Relaxed surfaces of Ba2MnTiO6 (R-3m)

Miller indices refer to the conventional cell with roughly a = 5.8 Å, c = 28.2 Å. A slab's termination, or an adsorbate's site, needn't be the most stable one. Unless it was free, the lattice is the bulk crystal's, which may come from another functional.

A (01-12) slab with NH3 added as an adsorbate (16 Ba, 3 H, 8 Mn, 1 N, 48 O and 8 Ti atoms), relaxed in r2SCAN+U with the first 22 atoms held:
84
Lattice="5.6936 9.8532 0 -5.6936 9.8532 0 0 0 24.4243" pbc="T T F"
O 0 3.003 6.73
O 0.001 12.856 6.729
Ba -2.846 12.574 6.913
Ba 2.847 12.574 6.913
O -2.847 5.459 7.582
Ba 0 5.524 7.552
O 2.847 5.459 7.582
Ba 0 15.378 7.551
O -4.393 10.734 8.298
O -1.3 10.734 8.298
O 1.301 10.733 8.298
O 4.393 10.734 8.298
Ti 0.001 2.388 8.446
O 0 8.152 8.432
Ba -2.847 8.295 8.352
Ba 2.847 8.296 8.351
Ti 0 12.241 8.447
O 0 18.005 8.432
O -1.469 3.623 9.002
O 1.469 3.623 9.002
O -1.469 13.476 9.001
O 1.469 13.476 9.001
Mn -2.847 4.926 9.397
Mn -5.691 9.855 9.386
Mn 0 9.854 9.384
Mn -2.85 14.769 9.404
O -1.446 6.203 9.8
O 1.44 6.2 9.8
O -1.445 16.052 9.8
O 1.445 16.057 9.797
Ti 0 7.406 10.217
Ti -0.005 17.253 10.212
O 0.002 1.551 10.408
O 0 11.406 10.406
O -4.412 8.927 10.471
O -1.283 8.93 10.462
O 1.278 8.926 10.463
O 4.418 8.925 10.465
Ba -2.834 11.407 10.725
Ba 2.846 11.412 10.701
Ba 0.01 4.111 11.448
Ba -0.011 13.955 11.445
O -2.859 14.268 11.376
O 2.845 14.293 11.382
O -0.003 7.038 12.14
Ba -2.838 7.227 12.065
Ba 2.833 7.164 12.056
O -0.013 16.867 12.135
Ba 0.03 0.072 12.93
O 2.86 9.814 13.024
Ba -0.009 9.937 12.967
O -4.12 12.315 13.095
O -1.556 12.396 13.083
O 1.575 12.382 13.067
O 4.152 12.392 13.052
O -2.756 9.852 13.163
Ti 2.863 14.007 13.341
Ti -2.869 13.974 13.407
O -1.342 5.281 13.703
O 1.314 5.256 13.71
O -1.337 15.109 13.731
O 1.314 15.101 13.72
Mn -0.016 6.641 13.883
Mn -0.048 16.448 13.866
Mn -2.816 11.47 14.181
Mn 2.876 11.513 14.158
O -4.367 7.794 14.356
O -1.375 7.82 14.372
O 1.37 7.83 14.363
O 4.32 7.804 14.356
Ti 2.844 9.048 14.7
Ti -2.976 8.843 14.91
O 4.141 10.51 15.108
O -2.891 13.133 15.109
O 2.875 13.106 15.099
O -3.997 10.48 15.216
O 1.653 10.5 15.152
O -1.353 10.787 15.239
Ba 0.085 13.007 15.227
Ba 0.007 2.944 15.265
H -1.585 10.334 16.078
N -2.525 8.77 16.829
H -1.89 8.091 17.226
H -3.132 9.148 17.542

A (01-12) slab with NH3 added as an adsorbate (16 Ba, 3 H, 8 Mn, 1 N, 48 O and 8 Ti atoms, net moment 2 μB), relaxed in r2SCAN+U with the first 22 atoms held:
84
Lattice="5.6936 9.8532 0 -5.6936 9.8532 0 0 0 24.4243" pbc="T T F"
O 0 3.003 6.73
O 0.001 12.856 6.729
Ba -2.846 12.574 6.913
Ba 2.847 12.574 6.913
O -2.847 5.459 7.582
Ba 0 5.524 7.552
O 2.847 5.459 7.582
Ba 0 15.378 7.551
O -4.393 10.734 8.298
O -1.3 10.734 8.298
O 1.301 10.733 8.298
O 4.393 10.734 8.298
Ti 0.001 2.388 8.446
O 0 8.152 8.432
Ba -2.847 8.295 8.352
Ba 2.847 8.296 8.351
Ti 0 12.241 8.447
O 0 18.005 8.432
O -1.469 3.623 9.002
O 1.469 3.623 9.002
O -1.469 13.476 9.001
O 1.469 13.476 9.001
Mn -0.002 9.83 9.376
Mn -2.845 14.775 9.38
Mn 2.846 14.774 9.381
Mn 0 19.679 9.36
O -1.463 6.179 9.805
O 1.463 6.177 9.805
O -1.454 16.029 9.81
O 1.453 16.029 9.811
Ti 0.002 7.374 10.272
Ti -0.004 17.226 10.281
O -0.002 1.55 10.409
O -0.003 11.409 10.417
O -4.406 8.938 10.464
O -1.291 8.935 10.471
O 1.285 8.938 10.474
O 4.403 8.936 10.46
Ba -2.84 11.398 10.681
Ba 2.839 11.401 10.678
O 2.84 14.217 11.445
Ba -0.005 4.096 11.455
Ba -0.004 13.971 11.467
O -2.821 14.216 11.455
O 0.001 7.04 12.068
Ba -2.863 7.123 12.051
Ba 2.859 7.132 12.072
O 0.003 16.932 12.094
Ba 5.674 9.874 12.767
Ba 0.008 9.849 12.879
O -4.119 12.302 13.079
O 1.575 12.254 13.114
O -2.946 9.756 13.185
O 2.904 9.753 13.151
O -1.555 12.19 13.204
O 4.159 12.265 13.159
Ti -2.847 13.964 13.402
Ti 2.822 13.97 13.4
O -1.362 5.178 13.771
O 1.344 5.166 13.772
O -1.356 15.021 13.791
O 1.343 15.038 13.771
Mn -0.001 6.515 14.034
Mn -0.015 16.416 14.124
Mn -2.915 11.462 14.222
Mn 2.829 11.458 14.21
O -1.382 7.789 14.44
O 1.376 7.763 14.474
O -4.307 7.786 14.644
O 4.269 7.817 14.551
Ti -2.788 8.852 14.783
Ti 2.755 8.904 14.793
O 1.584 10.462 15.192
O -4.464 10.621 15.249
O -2.887 13.022 15.163
O 2.804 13.034 15.15
Ba -0.041 3.214 15.258
Ba 0.003 12.765 15.289
H 4.964 10.192 15.397
O -1.915 10.413 15.459
O 4.037 10.446 15.521
N -4.432 10.946 16.659
H -3.43 10.958 16.873
H -4.825 10.124 17.117

A (01-12) slab with NH3 added as an adsorbate (16 Ba, 3 H, 8 Mn, 1 N, 48 O and 8 Ti atoms), relaxed in r2SCAN+U with the first 22 atoms held:
84
Lattice="5.6936 9.8532 0 -5.6936 9.8532 0 0 0 24.4243" pbc="T T F"
O 0 3.003 6.73
O 0.001 12.856 6.729
Ba -2.846 12.574 6.913
Ba 2.847 12.574 6.913
O -2.847 5.459 7.582
Ba 0 5.524 7.552
O 2.847 5.459 7.582
Ba 0 15.378 7.551
O -4.393 10.734 8.298
O -1.3 10.734 8.298
O 1.301 10.733 8.298
O 4.393 10.734 8.298
Ti 0.001 2.388 8.446
O 0 8.152 8.432
Ba -2.847 8.295 8.352
Ba 2.847 8.296 8.351
Ti 0 12.241 8.447
O 0 18.005 8.432
O -1.469 3.623 9.002
O 1.469 3.623 9.002
O -1.469 13.476 9.001
O 1.469 13.476 9.001
Mn 0 0 9.382
Mn -2.846 4.923 9.396
Mn 0 9.842 9.375
Mn -2.848 14.776 9.396
O -1.446 6.196 9.803
O 1.447 6.196 9.803
O -1.442 16.053 9.798
O 1.443 16.054 9.798
Ti 0 17.255 10.214
Ti 0 7.397 10.255
O 0 1.552 10.405
O 0 11.406 10.403
O -4.416 8.926 10.463
O -1.28 8.926 10.464
O 1.281 8.925 10.464
O 4.417 8.926 10.462
Ba -2.84 11.425 10.692
Ba 2.84 11.425 10.691
O -2.836 14.277 11.384
O 2.838 14.277 11.385
Ba 0.001 4.123 11.454
Ba 0.001 13.96 11.452
Ba -2.836 7.171 12.054
Ba 2.835 7.171 12.053
O 0 16.885 12.143
O -0.001 7.032 12.151
Ba 0.001 0.065 12.889
Ba 0.001 9.913 12.915
O -2.857 9.83 13.022
O 2.859 9.831 13.021
O -4.133 12.384 13.066
O -1.554 12.38 13.076
O 1.555 12.379 13.076
O 4.134 12.385 13.066
Ti -2.849 14.004 13.364
Ti 2.851 14.005 13.365
O -1.35 5.269 13.7
O 1.352 5.269 13.696
O -1.328 15.119 13.727
O 1.33 15.119 13.727
Mn 0 16.478 13.882
Mn -0.001 6.608 13.967
Mn -2.844 11.515 14.167
Mn 2.845 11.515 14.167
O -4.328 7.827 14.369
O 4.329 7.826 14.368
O -1.395 7.853 14.36
O 1.397 7.855 14.357
Ti -2.864 9.049 14.689
Ti 2.866 9.05 14.688
O -4.105 10.513 15.135
O -1.607 10.506 15.146
O 1.608 10.507 15.145
O 4.106 10.514 15.135
O -2.852 13.103 15.119
O 2.852 13.102 15.119
Ba 0 2.86 15.226
Ba 0.001 12.796 15.236
N 0.018 6.324 16.015
H 0.869 5.869 16.326
H 0.028 7.293 16.315
H -0.822 5.874 16.36

A (01-12) slab with NH3 added as an adsorbate (16 Ba, 3 H, 8 Mn, 1 N, 48 O and 8 Ti atoms), relaxed in r2SCAN+U with the first 22 atoms held:
84
Lattice="5.6936 9.8532 0 -5.6936 9.8532 0 0 0 24.4243" pbc="T T F"
O 0 3.003 6.73
O 0.001 12.856 6.729
Ba -2.846 12.574 6.913
Ba 2.847 12.574 6.913
O -2.847 5.459 7.582
Ba 0 5.524 7.552
O 2.847 5.459 7.582
Ba 0 15.378 7.551
O -4.393 10.734 8.298
O -1.3 10.734 8.298
O 1.301 10.733 8.298
O 4.393 10.734 8.298
Ti 0.001 2.388 8.446
O 0 8.152 8.432
Ba -2.847 8.295 8.352
Ba 2.847 8.296 8.351
Ti 0 12.241 8.447
O 0 18.005 8.432
O -1.469 3.623 9.002
O 1.469 3.623 9.002
O -1.469 13.476 9.001
O 1.469 13.476 9.001
Mn 0 0.001 9.383
Mn 0 9.854 9.383
Mn -2.847 14.773 9.402
Mn 2.847 14.777 9.398
O -1.445 6.201 9.801
O 1.443 6.201 9.8
O -1.442 16.054 9.8
O 1.445 16.055 9.8
Ti 0 7.404 10.216
Ti -0.001 17.257 10.215
O -0.002 1.552 10.405
O 0.001 11.405 10.405
O -4.414 8.926 10.463
O -1.279 8.926 10.463
O 1.279 8.925 10.463
O 4.415 8.925 10.463
Ba -2.847 11.416 10.708
Ba 2.847 11.417 10.704
O -2.846 14.285 11.377
O 2.847 14.285 11.392
Ba 0.004 4.109 11.453
Ba -0.004 13.962 11.453
O 0 7.034 12.146
Ba -2.847 7.199 12.067
Ba 2.846 7.163 12.06
O -0.001 16.886 12.145
Ba 0.016 0.066 12.933
Ba -0.016 9.92 12.933
O 2.847 9.809 13.034
O -2.847 9.832 13.057
O -4.136 12.382 13.059
O -1.558 12.382 13.06
O 1.559 12.377 13.072
O 4.134 12.378 13.072
Ti -2.846 13.979 13.383
Ti 2.847 14.002 13.366
O -1.331 5.264 13.727
O 1.327 5.263 13.723
O -1.328 15.116 13.723
O 1.331 15.117 13.726
Mn 0.005 6.622 13.885
Mn -0.005 16.476 13.885
Mn -2.848 11.474 14.156
Mn 2.847 11.508 14.173
O -4.324 7.819 14.374
O -1.37 7.819 14.377
O 1.369 7.818 14.379
O 4.325 7.818 14.38
Ti 2.846 9.039 14.704
Ti -2.845 8.995 14.788
O -4.106 10.522 15.147
O -1.591 10.52 15.15
O 1.6 10.501 15.146
O 4.093 10.5 15.147
O -2.848 13.099 15.105
O 2.846 13.099 15.115
Ba 0.011 2.95 15.223
Ba -0.009 12.803 15.223
N -2.887 8.593 16.995
H -2.79 7.635 17.305
H -3.769 8.971 17.317
H -2.133 9.154 17.374

A (01-12) slab (16 Ba, 8 Mn, 48 O and 8 Ti atoms), relaxed in r2SCAN+U with the first 22 atoms held:
80
Lattice="5.6936 9.8532 0 -5.6936 9.8532 0 0 0 24.4243" pbc="T T F"
O 0 3.003 6.73
O 0.001 12.856 6.729
Ba -2.846 12.574 6.913
Ba 2.847 12.574 6.913
O -2.847 5.459 7.582
Ba 0 5.524 7.552
O 2.847 5.459 7.582
Ba 0 15.378 7.551
O -4.393 10.734 8.298
O -1.3 10.734 8.298
O 1.301 10.733 8.298
O 4.393 10.734 8.298
Ti 0.001 2.388 8.446
O 0 8.152 8.432
Ba -2.847 8.295 8.352
Ba 2.847 8.296 8.351
Ti 0 12.241 8.447
O 0 18.005 8.432
O -1.469 3.623 9.002
O 1.469 3.623 9.002
O -1.469 13.476 9.001
O 1.469 13.476 9.001
Mn 0 0 9.384
Mn 0 9.853 9.382
Mn -2.847 14.776 9.398
Mn 2.847 14.775 9.398
O -1.444 6.2 9.798
O 1.445 6.201 9.797
O -1.443 16.053 9.8
O 1.444 16.054 9.8
Ti 0 7.404 10.218
Ti 0 17.257 10.216
O 0 1.553 10.404
O 0 11.406 10.403
O -4.415 8.926 10.463
O -1.279 8.925 10.461
O 1.279 8.925 10.461
O 4.415 8.926 10.462
Ba -2.846 11.424 10.701
Ba 2.846 11.424 10.701
O -2.845 14.284 11.389
O 2.846 14.284 11.389
Ba 0 4.106 11.46
Ba 0 13.961 11.461
O 0 7.032 12.142
Ba -2.849 7.172 12.059
Ba 2.848 7.172 12.058
O 0 16.887 12.146
Ba -0.001 0.068 12.927
Ba -0.001 9.924 12.93
O -2.849 9.812 13.03
O 2.847 9.813 13.031
O -4.136 12.382 13.068
O -1.556 12.377 13.069
O 1.557 12.378 13.068
O 4.136 12.381 13.07
Ti -2.848 14.002 13.376
Ti 2.849 14.001 13.376
O -1.331 5.269 13.722
O 1.333 5.27 13.719
O -1.33 15.12 13.724
O 1.331 15.121 13.722
Mn 0 6.632 13.886
Mn 0 16.481 13.888
Mn -2.848 11.506 14.163
Mn 2.845 11.506 14.164
O -4.323 7.825 14.371
O -1.371 7.828 14.364
O 1.37 7.826 14.368
O 4.322 7.827 14.367
Ti -2.849 9.039 14.707
Ti 2.847 9.039 14.707
O -4.097 10.506 15.136
O -1.603 10.503 15.139
O 1.598 10.505 15.136
O 4.092 10.504 15.139
O -2.846 13.097 15.109
O 2.843 13.097 15.109
Ba 0 2.927 15.261
Ba 0 12.791 15.258
